Relaxed structures from a DFT study of N at the coincidence interface of Rh(111) with Ti-terminated TiN(111)

They can include metastable forms and reference structures, such as a clean host or a free molecule. Learned potentials proposed many of the starting structures, and made any amorphous part.

A periodic cell (N40Rh96Ti52), relaxed in r2SCAN with the first 42 atoms held:
188
Lattice="10.7495 0 0 -5.3747 9.3093 0 5.3747 -3.1031 22.6404" pbc="T T T"
N -0.007 6.211 18.443
N 8.236 -2.382 18.465
N 11.131 -1.672 18.489
N 14.062 -0.972 18.465
N 6.213 -0.243 18.474
N 9.096 0.505 18.489
N 11.999 1.18 18.489
N 4.157 1.887 18.52
N 7.029 2.67 18.52
N 9.928 3.368 18.465
N 2.043 4.051 18.474
N 4.915 4.766 18.52
N 7.847 5.515 18.474
Ti 10.742 0.004 19.644
Ti 12.8 -2.107 19.669
Ti 4.987 -1.451 19.657
Ti 7.885 -0.723 19.669
Ti 2.906 0.68 19.663
Ti 5.868 1.402 19.665
Ti 8.7 2.19 19.663
Ti 11.541 2.843 19.669
Ti 3.639 3.527 19.665
Ti 6.594 4.395 19.665
Ti 9.505 5.058 19.657
Ti 1.61 5.716 19.657
Ti 4.495 6.453 19.663
Rh 3.951 -0.752 21.787
Rh 6.628 -0.761 21.791
Rh 9.431 -0.79 21.755
Rh 12.085 -0.733 21.755
Rh 8.003 1.464 21.804
Rh 10.709 1.537 21.755
Rh 2.626 1.647 21.804
Rh 9.418 3.81 21.787
Rh 1.387 3.95 21.791
Rh 8.087 6.134 21.791
Rh -0.007 6.211 21.763
Rh 5.473 6.212 21.804
Rh 2.733 6.264 21.787
Rh 5.28 1.582 21.918
Rh 6.732 3.795 21.918
Rh 4.089 3.946 21.918
Rh -0.097 1.53 1.406
Rh 2.596 1.545 1.405
Rh 5.322 1.541 1.399
Rh 7.997 1.522 1.389
Rh 1.238 3.844 1.433
Rh -1.454 3.866 1.426
Rh 3.954 3.85 1.402
Rh 6.641 3.886 1.393
Rh -2.755 6.242 1.43
Rh 2.645 6.157 1.446
Rh 5.319 6.208 1.405
Rh -4.104 8.548 1.418
Rh 1.313 8.498 1.432
Rh 3.98 8.503 1.413
Rh -1.402 8.56 1.439
Rh -0.064 6.194 1.477
Rh 1.222 0.771 3.596
Rh 3.926 0.775 3.595
Rh 6.614 0.754 3.592
Rh 9.283 0.754 3.584
Rh -0.129 3.075 3.602
Rh 2.574 3.084 3.609
Rh 5.269 3.082 3.596
Rh 7.942 3.074 3.584
Rh -1.459 5.407 3.608
Rh 1.237 5.396 3.625
Rh 3.932 5.398 3.61
Rh 6.61 5.409 3.595
Rh -0.099 7.743 3.614
Rh 2.588 7.725 3.615
Rh 5.265 7.74 3.599
Rh -2.795 7.756 3.598
Rh 2.535 -0.011 5.753
Rh 5.252 -0.014 5.77
Rh 7.918 -0.029 5.797
Rh 10.578 -0.018 5.769
Rh 1.192 2.295 5.799
Rh 3.899 2.301 5.792
Rh 6.583 2.303 5.786
Rh 9.252 2.295 5.792
Rh -0.151 4.61 5.787
Rh 2.544 4.61 5.799
Rh 5.226 4.625 5.79
Rh 7.906 4.617 5.771
Rh 1.201 6.943 5.792
Rh 3.878 6.95 5.795
Rh -1.493 6.952 5.755
Rh 6.555 6.963 5.757
Rh 3.865 -0.788 7.861
Rh 11.88 -0.769 7.909
Rh -0.194 6.149 7.939
Rh 7.847 6.174 7.895
Rh 6.55 -0.841 7.979
Rh 9.214 -0.833 8.002
Rh 2.524 1.533 7.971
Rh 5.219 1.53 7.987
Rh 7.874 1.512 8.001
Rh 10.554 1.519 7.995
Rh 1.156 3.822 7.988
Rh 3.86 3.838 7.992
Rh 9.19 3.842 7.97
Rh 6.521 3.855 7.98
Rh 2.5 6.126 7.983
Rh 5.17 6.167 7.975
Rh 7.745 7.712 9.953
Rh 3.862 0.767 10.13
Rh -0.239 7.677 10.074
Rh 1.02 5.333 10.21
Rh 6.445 5.439 10.249
Rh 9.097 5.411 10.165
Rh 6.562 0.66 10.274
Rh 9.189 0.699 10.322
Rh 11.85 0.777 10.295
Rh 2.452 3.022 10.286
Rh 5.182 3.076 10.293
Rh 7.809 3.065 10.272
Rh 10.439 3.052 10.282
Rh 3.745 5.337 10.281
Rh 2.458 7.635 10.261
Rh 5.15 7.742 10.278
N 3.598 -0.878 11.256
Ti 7.908 -0.658 12.419
Ti 10.787 0.021 12.404
Ti 2.899 0.743 12.443
Ti 5.819 1.492 12.401
Ti 8.739 2.149 12.408
Ti 0.892 2.878 12.395
Ti 3.775 3.609 12.407
Ti 6.664 4.277 12.399
Ti 9.617 4.97 12.4
Ti 1.779 5.783 12.401
Ti 4.627 6.465 12.376
Ti 7.52 7.139 12.37
Ti 5.019 -1.385 12.547
N 9.544 -1.177 13.577
N 12.447 -0.498 13.562
N 4.582 0.274 13.612
N 7.472 1.001 13.592
N 10.389 1.686 13.575
N 2.529 2.406 13.605
N 5.412 3.131 13.616
N 8.329 3.835 13.573
N 0.503 4.554 13.578
N 3.368 5.269 13.605
N 6.247 5.973 13.577
N -1.596 6.68 13.57
N 1.321 7.424 13.598
Ti 11.193 -1.666 14.776
Ti 3.329 -0.946 14.82
Ti 6.252 -0.201 14.81
Ti 9.132 0.504 14.799
Ti 12.021 1.199 14.79
Ti 4.173 1.929 14.802
Ti 7.069 2.659 14.793
Ti 9.967 3.351 14.791
Ti 2.112 4.058 14.785
Ti 4.998 4.79 14.783
Ti 7.897 5.5 14.765
Ti 0.054 6.212 14.785
Ti 2.932 6.939 14.785
N 12.828 -2.148 16.028
N 4.985 -1.423 16.033
N 7.879 -0.696 16.037
N 10.77 0.006 16.03
N 2.916 0.723 16.043
N 8.707 2.168 16.037
N 11.606 2.871 16.033
N 3.747 3.592 16.049
N 6.635 4.312 16.044
N 9.532 5.021 16.021
N 1.681 5.738 16.03
N 4.569 6.455 16.038
N 5.812 1.454 16.051
Ti 6.616 -1.895 17.283
Ti 9.508 -1.179 17.268
Ti 12.405 -0.482 17.269
Ti 4.561 0.238 17.295
Ti 7.46 0.977 17.289
Ti 10.351 1.684 17.271
Ti 2.487 2.376 17.287
Ti 5.379 3.11 17.317
Ti 8.276 3.84 17.288
Ti 0.427 4.544 17.281
Ti 3.304 5.255 17.291
Ti 6.197 5.98 17.28
Ti 9.098 6.681 17.28

A periodic cell (N40Rh96Ti52), relaxed in r2SCAN with the first 42 atoms held:
188
Lattice="10.7495 0 0 -5.3747 9.3093 0 5.3747 -3.1031 22.6404" pbc="T T T"
N -0.007 6.211 18.443
N 8.236 -2.382 18.465
N 11.131 -1.672 18.489
N 14.062 -0.972 18.465
N 6.213 -0.243 18.474
N 9.096 0.505 18.489
N 11.999 1.18 18.489
N 4.157 1.887 18.52
N 7.029 2.67 18.52
N 9.928 3.368 18.465
N 2.043 4.051 18.474
N 4.915 4.766 18.52
N 7.847 5.515 18.474
Ti 10.742 0.004 19.644
Ti 12.8 -2.107 19.669
Ti 4.987 -1.451 19.657
Ti 7.885 -0.723 19.669
Ti 2.906 0.68 19.663
Ti 5.868 1.402 19.665
Ti 8.7 2.19 19.663
Ti 11.541 2.843 19.669
Ti 3.639 3.527 19.665
Ti 6.594 4.395 19.665
Ti 9.505 5.058 19.657
Ti 1.61 5.716 19.657
Ti 4.495 6.453 19.663
Rh 3.951 -0.752 21.787
Rh 6.628 -0.761 21.791
Rh 9.431 -0.79 21.755
Rh 12.085 -0.733 21.755
Rh 8.003 1.464 21.804
Rh 10.709 1.537 21.755
Rh 2.626 1.647 21.804
Rh 9.418 3.81 21.787
Rh 1.387 3.95 21.791
Rh 8.087 6.134 21.791
Rh -0.007 6.211 21.763
Rh 5.473 6.212 21.804
Rh 2.733 6.264 21.787
Rh 5.28 1.582 21.918
Rh 6.732 3.795 21.918
Rh 4.089 3.946 21.918
Rh 8.069 1.543 1.397
Rh -0.023 1.553 1.416
Rh 2.668 1.569 1.403
Rh 5.395 1.563 1.394
Rh -1.385 3.885 1.437
Rh 1.304 3.869 1.433
Rh 4.022 3.875 1.398
Rh 6.709 3.907 1.394
Rh 2.713 6.186 1.44
Rh 5.389 6.234 1.404
Rh -2.686 6.264 1.432
Rh 1.386 8.522 1.429
Rh 4.055 8.53 1.415
Rh -4.027 8.573 1.413
Rh -1.326 8.584 1.438
Rh 0.001 6.218 1.475
Rh 1.346 0.802 3.598
Rh 4.045 0.809 3.598
Rh 6.728 0.793 3.589
Rh 9.404 0.788 3.598
Rh -0.013 3.115 3.608
Rh 2.691 3.119 3.601
Rh 5.381 3.12 3.584
Rh 8.049 3.115 3.594
Rh -1.35 5.449 3.616
Rh 1.352 5.436 3.615
Rh 4.047 5.437 3.604
Rh 6.722 5.449 3.598
Rh -2.678 7.793 3.604
Rh 0.015 7.783 3.615
Rh 2.707 7.764 3.609
Rh 5.388 7.775 3.599
Rh 2.706 0.029 5.776
Rh 5.406 0.031 5.777
Rh 8.085 0.026 5.788
Rh 10.753 0.026 5.78
Rh 1.347 2.338 5.788
Rh 4.045 2.343 5.789
Rh 6.728 2.354 5.785
Rh 9.404 2.354 5.785
Rh 0.001 4.67 5.779
Rh 2.694 4.659 5.785
Rh 5.375 4.67 5.787
Rh 8.055 4.683 5.783
Rh -1.334 7.015 5.776
Rh 1.366 7.001 5.778
Rh 4.042 6.997 5.792
Rh 6.717 7.007 5.775
Rh 12.112 -0.735 7.918
Rh 0.016 6.235 7.921
Rh 8.057 6.25 7.941
Rh 9.422 -0.765 7.987
Rh 4.095 -0.721 7.956
Rh 6.77 -0.741 7.955
Rh 2.72 1.581 7.982
Rh 5.409 1.587 7.981
Rh 8.065 1.595 7.991
Rh 10.727 1.588 7.984
Rh 1.335 3.875 7.954
Rh 4.044 3.881 7.976
Rh 6.709 3.913 7.979
Rh 9.377 3.925 7.96
Rh 2.702 6.19 7.959
Rh 5.375 6.209 7.995
Rh 1.311 5.412 10.113
Rh -1.327 5.533 10.139
Rh -2.546 7.809 10.1
Rh 0.121 7.764 10.141
Rh 1.321 0.942 10.162
Rh 2.754 7.699 10.247
Rh 5.377 7.771 10.195
Rh 4.135 0.811 10.294
Rh 6.8 0.79 10.262
Rh 9.393 0.786 10.304
Rh 2.663 3.117 10.255
Rh 5.391 3.13 10.29
Rh -0.091 3.159 10.253
Rh 8.05 3.2 10.257
Rh 4.01 5.399 10.259
Rh 6.74 5.499 10.274
N 12.222 -0.661 11.222
Ti 4.864 -1.408 12.4
Ti 7.818 -0.674 12.394
Ti 2.837 0.676 12.423
Ti 5.742 1.452 12.405
Ti 8.676 2.111 12.389
Ti 0.855 2.852 12.404
Ti 3.746 3.584 12.402
Ti 6.598 4.26 12.403
Ti 9.5 4.92 12.393
Ti 1.706 5.783 12.386
Ti 4.537 6.448 12.415
Ti 10.74 -0.016 12.467
Ti 7.382 7.142 12.473
N 0.434 4.543 13.531
N -1.676 6.643 13.548
N 1.197 7.423 13.538
N 9.473 -1.182 13.576
N 4.518 0.244 13.591
N 7.417 0.975 13.593
N 10.345 1.681 13.578
N 2.495 2.375 13.588
N 5.361 3.098 13.616
N 8.253 3.8 13.587
N 3.305 5.255 13.58
N 6.169 5.942 13.607
N 12.382 -0.491 13.719
Ti -0.013 6.202 14.744
Ti 11.134 -1.682 14.823
Ti 3.301 -0.969 14.811
Ti 6.182 -0.23 14.771
Ti 9.084 0.488 14.793
Ti 11.987 1.198 14.823
Ti 4.126 1.902 14.787
Ti 7.018 2.632 14.787
Ti 9.918 3.341 14.775
Ti 2.066 4.064 14.769
Ti 4.942 4.769 14.788
Ti 7.838 5.481 14.781
Ti 2.874 6.936 14.775
N 12.799 -2.162 16.041
N 4.953 -1.436 16.021
N 7.838 -0.705 16.027
N 10.732 0.004 16.045
N 2.892 0.711 16.047
N 5.781 1.436 16.047
N 8.677 2.16 16.037
N 11.577 2.87 16.029
N 3.711 3.577 16.046
N 6.6 4.296 16.049
N 9.502 5.012 16.017
N 1.641 5.732 16.014
N 4.52 6.444 16.042
Ti 6.598 -1.9 17.271
Ti 9.485 -1.182 17.276
Ti 12.393 -0.488 17.277
Ti 4.549 0.237 17.292
Ti 7.443 0.969 17.286
Ti 10.334 1.683 17.274
Ti 2.478 2.379 17.292
Ti 5.368 3.106 17.317
Ti 8.263 3.832 17.288
Ti 0.415 4.538 17.271
Ti 3.29 5.252 17.287
Ti 6.178 5.97 17.293
Ti 9.085 6.674 17.28

A periodic cell (N40Rh95Ti52), relaxed in r2SCAN with the first 42 atoms held:
187
Lattice="10.7495 0 0 -5.3747 9.3093 0 5.3747 -3.1031 22.6404" pbc="T T T"
N -0.007 6.211 18.443
N 8.236 -2.382 18.465
N 11.131 -1.672 18.489
N 14.062 -0.972 18.465
N 6.213 -0.243 18.474
N 9.096 0.505 18.489
N 11.999 1.18 18.489
N 4.157 1.887 18.52
N 7.029 2.67 18.52
N 9.928 3.368 18.465
N 2.043 4.051 18.474
N 4.915 4.766 18.52
N 7.847 5.515 18.474
Ti 10.742 0.004 19.644
Ti 12.8 -2.107 19.669
Ti 4.987 -1.451 19.657
Ti 7.885 -0.723 19.669
Ti 2.906 0.68 19.663
Ti 5.868 1.402 19.665
Ti 8.7 2.19 19.663
Ti 11.541 2.843 19.669
Ti 3.639 3.527 19.665
Ti 6.594 4.395 19.665
Ti 9.505 5.058 19.657
Ti 1.61 5.716 19.657
Ti 4.495 6.453 19.663
Rh 3.951 -0.752 21.787
Rh 6.628 -0.761 21.791
Rh 9.431 -0.79 21.755
Rh 12.085 -0.733 21.755
Rh 8.003 1.464 21.804
Rh 10.709 1.537 21.755
Rh 2.626 1.647 21.804
Rh 9.418 3.81 21.787
Rh 1.387 3.95 21.791
Rh 8.087 6.134 21.791
Rh -0.007 6.211 21.763
Rh 5.473 6.212 21.804
Rh 2.733 6.264 21.787
Rh 5.28 1.582 21.918
Rh 6.732 3.795 21.918
Rh 4.089 3.946 21.918
Rh -0.04 1.546 1.425
Rh 8.053 1.539 1.411
Rh 2.651 1.561 1.41
Rh 5.378 1.557 1.407
Rh -1.402 3.877 1.447
Rh 1.287 3.861 1.442
Rh 4.004 3.868 1.407
Rh 6.694 3.901 1.409
Rh 2.697 6.178 1.449
Rh 5.372 6.225 1.413
Rh -2.701 6.256 1.439
Rh 1.368 8.516 1.44
Rh 4.037 8.524 1.425
Rh -4.046 8.565 1.425
Rh -1.344 8.577 1.445
Rh -0.016 6.21 1.482
Rh 1.317 0.788 3.614
Rh 4.013 0.794 3.613
Rh 6.698 0.779 3.612
Rh 9.378 0.777 3.615
Rh -0.036 3.105 3.63
Rh 2.663 3.105 3.615
Rh 5.351 3.107 3.608
Rh 8.022 3.107 3.622
Rh -1.377 5.448 3.626
Rh 1.327 5.426 3.628
Rh 4.019 5.426 3.619
Rh 6.692 5.438 3.611
Rh -2.708 7.781 3.617
Rh -0.012 7.771 3.624
Rh 2.68 7.753 3.623
Rh 5.36 7.764 3.617
Rh 2.66 0.004 5.803
Rh 5.362 0.012 5.801
Rh 8.05 0.013 5.807
Rh 10.72 0.005 5.813
Rh 1.309 2.322 5.808
Rh 4.005 2.317 5.804
Rh 6.69 2.339 5.813
Rh 9.372 2.34 5.808
Rh 2.652 4.64 5.804
Rh -0.038 4.656 5.801
Rh 5.34 4.656 5.808
Rh 8.023 4.673 5.8
Rh -1.374 7 5.797
Rh 1.326 6.983 5.797
Rh 4.002 6.983 5.812
Rh 6.68 6.997 5.805
Rh -0.037 6.216 7.949
Rh 6.717 -0.761 7.974
Rh 9.379 -0.788 8.013
Rh 12.077 -0.756 8.017
Rh 4.041 -0.747 7.982
Rh 2.671 1.533 8
Rh 5.348 1.545 8.017
Rh 8.022 1.583 8.007
Rh 10.692 1.563 8.005
Rh 1.309 3.839 8.006
Rh 3.992 3.845 7.979
Rh 6.654 3.891 8.01
Rh 9.334 3.918 7.989
Rh 2.65 6.161 7.988
Rh 5.323 6.193 8.01
Rh 8.003 6.244 7.97
Rh 0.049 7.79 10.148
Rh 6.794 0.738 10.242
Rh 1.211 0.787 10.247
Rh 2.561 3.009 10.23
Rh 5.405 3.103 10.235
Rh 1.228 5.386 10.172
Rh -1.413 5.585 10.163
Rh 2.73 -1.337 10.263
Rh 9.365 0.749 10.326
Rh -0.145 3.117 10.261
Rh 8.006 3.202 10.275
Rh 3.933 5.37 10.268
Rh 6.664 5.526 10.267
Rh 2.701 7.671 10.258
Rh 5.373 7.78 10.3
N 4.077 1.99 11.24
Ti 2.924 0.794 12.241
Ti 4.899 -1.458 12.402
Ti 7.841 -0.671 12.397
Ti 10.762 -0.004 12.416
Ti 5.739 1.461 12.352
Ti 8.689 2.116 12.395
Ti 0.86 2.872 12.401
Ti 3.771 3.615 12.425
Ti 6.625 4.272 12.405
Ti 9.529 4.92 12.394
Ti 1.736 5.781 12.41
Ti 4.581 6.467 12.392
Ti 7.428 7.138 12.38
N 12.404 -0.487 13.546
N 4.529 0.242 13.513
N -1.67 6.642 13.543
N 1.224 7.426 13.547
N 9.495 -1.173 13.568
N 7.428 0.981 13.585
N 10.365 1.678 13.565
N 2.505 2.385 13.582
N 5.377 3.103 13.607
N 8.27 3.803 13.588
N 0.453 4.549 13.55
N 3.322 5.283 13.61
N 6.195 5.954 13.592
Ti 11.148 -1.68 14.791
Ti 3.289 -0.957 14.754
Ti 6.199 -0.226 14.764
Ti 9.099 0.497 14.79
Ti 11.998 1.176 14.784
Ti 4.134 1.899 14.792
Ti 7.03 2.634 14.788
Ti 9.935 3.341 14.778
Ti 2.073 4.069 14.783
Ti 4.953 4.786 14.796
Ti 7.853 5.488 14.771
Ti -0.004 6.206 14.753
Ti 2.89 6.942 14.779
N 12.808 -2.15 16.019
N 4.952 -1.427 16.005
N 7.845 -0.696 16.024
N 10.75 0.004 16.023
N 2.897 0.708 16.022
N 5.786 1.437 16.038
N 8.684 2.16 16.033
N 11.588 2.863 16.02
N 3.722 3.579 16.043
N 6.609 4.3 16.042
N 9.508 5.015 16.017
N 1.649 5.737 16.018
N 4.534 6.452 16.038
Ti 6.603 -1.898 17.272
Ti 9.496 -1.179 17.263
Ti 12.402 -0.483 17.256
Ti 4.55 0.235 17.279
Ti 7.444 0.97 17.282
Ti 10.343 1.682 17.264
Ti 2.48 2.376 17.279
Ti 5.369 3.105 17.313
Ti 8.265 3.834 17.285
Ti 0.416 4.541 17.274
Ti 3.293 5.252 17.288
Ti 6.184 5.975 17.283
Ti 9.087 6.683 17.27

A slab (N40Rh96Ti52, net moment 8.5 μB), relaxed in r2SCAN with the first 42 atoms held:
188
Lattice="10.7495 0 0 -5.3747 9.3093 0 0 0 33.36" pbc="T T F"
N -0.822 3.368 12.535
N 2.042 4.051 12.544
N -2.903 5.515 12.544
N -0.008 6.21 12.513
N 2.861 6.926 12.535
N -2.062 8.337 12.535
N 0.837 9.066 12.544
N 9.095 0.505 12.559
N 1.25 1.18 12.559
N 4.157 1.887 12.59
N 7.029 2.67 12.59
N 4.915 4.766 12.59
N 5.756 7.637 12.559
Ti 10.742 0.004 13.714
Ti 2.906 0.68 13.732
Ti 5.868 1.401 13.734
Ti 8.7 2.19 13.732
Ti 0.792 2.842 13.739
Ti 3.639 3.526 13.734
Ti 6.594 4.394 13.734
Ti -1.244 5.057 13.727
Ti 1.609 5.716 13.727
Ti 4.495 6.453 13.732
Ti -3.324 7.202 13.739
Ti -0.388 7.858 13.727
Ti 2.509 8.586 13.739
Rh -0.04 1.537 15.825
Rh -0.008 6.21 15.833
Rh 4.056 8.519 15.825
Rh -4.039 8.576 15.825
Rh 8.003 1.464 15.874
Rh 2.625 1.646 15.874
Rh -1.332 3.81 15.857
Rh 1.386 3.95 15.861
Rh -2.662 6.133 15.861
Rh 5.472 6.212 15.874
Rh 2.733 6.264 15.857
Rh 1.253 8.548 15.861
Rh -1.425 8.557 15.857
Rh 5.28 1.582 15.988
Rh 6.731 3.795 15.988
Rh 4.089 3.945 15.988
N -0.008 6.211 5.376
Ti -1.185 5.078 6.399
Ti 1.561 5.758 6.4
Ti -0.401 7.796 6.4
Ti 10.741 0.005 6.503
Ti 2.896 0.7 6.516
Ti 5.779 1.414 6.515
Ti 8.687 2.171 6.515
Ti 0.824 2.853 6.526
Ti 3.693 3.597 6.515
Ti 6.627 4.312 6.515
Ti 4.517 6.451 6.515
Ti -3.333 7.169 6.526
Ti 2.483 8.611 6.526
N 4.537 0.251 7.628
N 7.436 0.964 7.634
N -0.42 1.675 7.639
N 2.476 2.388 7.634
N 5.367 3.108 7.62
N 8.255 3.817 7.628
N 0.406 4.541 7.628
N 3.308 5.254 7.628
N 6.189 5.971 7.634
N -1.661 6.687 7.629
N 1.231 7.404 7.628
N 4.126 8.122 7.639
N -3.73 8.835 7.639
Ti 9.088 0.49 8.848
Ti 1.239 1.194 8.848
Ti -0.851 3.35 8.843
Ti 2.071 4.067 8.842
Ti -2.904 5.482 8.842
Ti -0.008 6.211 8.84
Ti 2.891 6.91 8.843
Ti 5.774 7.639 8.848
Ti -2.063 8.371 8.844
Ti 0.809 9.083 8.842
Ti 4.124 1.931 8.853
Ti 7.007 2.619 8.853
Ti 4.97 4.773 8.853
N 10.742 0.004 10.1
N 2.891 0.716 10.099
N 5.781 1.439 10.107
N 8.676 2.159 10.099
N 0.824 2.871 10.091
N 3.715 3.583 10.107
N 6.605 4.301 10.107
N -1.249 5.017 10.089
N 1.646 5.733 10.089
N 4.533 6.448 10.099
N -3.316 7.16 10.091
N -0.421 7.882 10.089
N 2.468 8.6 10.091
Ti -0.41 1.682 11.344
Ti 0.412 4.54 11.346
Ti -1.664 6.682 11.346
Ti 1.228 7.41 11.346
Ti 4.115 8.127 11.343
Ti -3.729 8.823 11.344
Ti 4.553 0.237 11.355
Ti 7.449 0.969 11.359
Ti 2.474 2.374 11.359
Ti 5.367 3.108 11.385
Ti 8.26 3.838 11.355
Ti 3.288 5.248 11.355
Ti 6.178 5.98 11.359
Rh 1.329 0.796 18.114
Rh 6.672 0.759 18.148
Rh 9.391 0.765 18.115
Rh 0.009 3.123 18.119
Rh 2.682 3.154 18.148
Rh -1.328 5.419 18.137
Rh 6.751 5.411 18.149
Rh 1.34 5.463 18.137
Rh -2.689 7.741 18.119
Rh -0.032 7.752 18.137
Rh 2.66 7.769 18.119
Rh 5.386 7.763 18.114
Rh 3.984 0.775 18.155
Rh 5.368 3.108 18.191
Rh 8.081 3.075 18.154
Rh 4.04 5.474 18.155
Rh 2.666 0 20.321
Rh 5.35 0.003 20.332
Rh 8.053 0.007 20.318
Rh 10.744 0.005 20.309
Rh -1.338 2.321 20.32
Rh 1.341 2.334 20.318
Rh 4.016 2.336 20.341
Rh 6.713 2.323 20.34
Rh -2.682 4.644 20.332
Rh 0.005 4.657 20.323
Rh 2.689 4.676 20.331
Rh 5.376 4.665 20.341
Rh -1.357 6.979 20.323
Rh 1.335 6.997 20.323
Rh 4.029 7.003 20.32
Rh 6.712 6.983 20.319
Rh -0.002 1.554 22.526
Rh 2.679 1.553 22.529
Rh 5.369 1.554 22.532
Rh 8.063 1.554 22.529
Rh -1.343 3.881 22.524
Rh 1.341 3.884 22.523
Rh 4.026 3.886 22.532
Rh 6.718 3.883 22.532
Rh -2.691 6.21 22.524
Rh -0.004 6.211 22.52
Rh 2.684 6.216 22.524
Rh 5.371 6.216 22.529
Rh -4.038 8.538 22.526
Rh -1.352 8.536 22.525
Rh 1.339 8.539 22.523
Rh 4.028 8.541 22.526
Rh 1.337 0.78 24.71
Rh 4.023 0.78 24.706
Rh 6.713 0.78 24.706
Rh 9.401 0.781 24.71
Rh -0.004 3.108 24.706
Rh 2.681 3.108 24.706
Rh 5.369 3.108 24.708
Rh 8.058 3.107 24.706
Rh -1.349 5.434 24.703
Rh 1.338 5.437 24.703
Rh 4.025 5.438 24.706
Rh 6.713 5.436 24.706
Rh -2.695 7.762 24.706
Rh -0.008 7.762 24.703
Rh 2.681 7.765 24.706
Rh 5.368 7.764 24.71
Rh -0.002 0.005 26.864
Rh 2.686 0.003 26.862
Rh 5.372 0.004 26.859
Rh 8.06 0.007 26.862
Rh -1.344 2.333 26.862
Rh 1.344 2.332 26.862
Rh 4.03 2.331 26.861
Rh 6.717 2.333 26.861
Rh -2.688 4.659 26.859
Rh 0 4.66 26.858
Rh 2.686 4.66 26.859
Rh 5.372 4.66 26.861
Rh -4.034 6.986 26.862
Rh -1.346 6.986 26.858
Rh 1.341 6.988 26.858
Rh 4.028 6.988 26.862
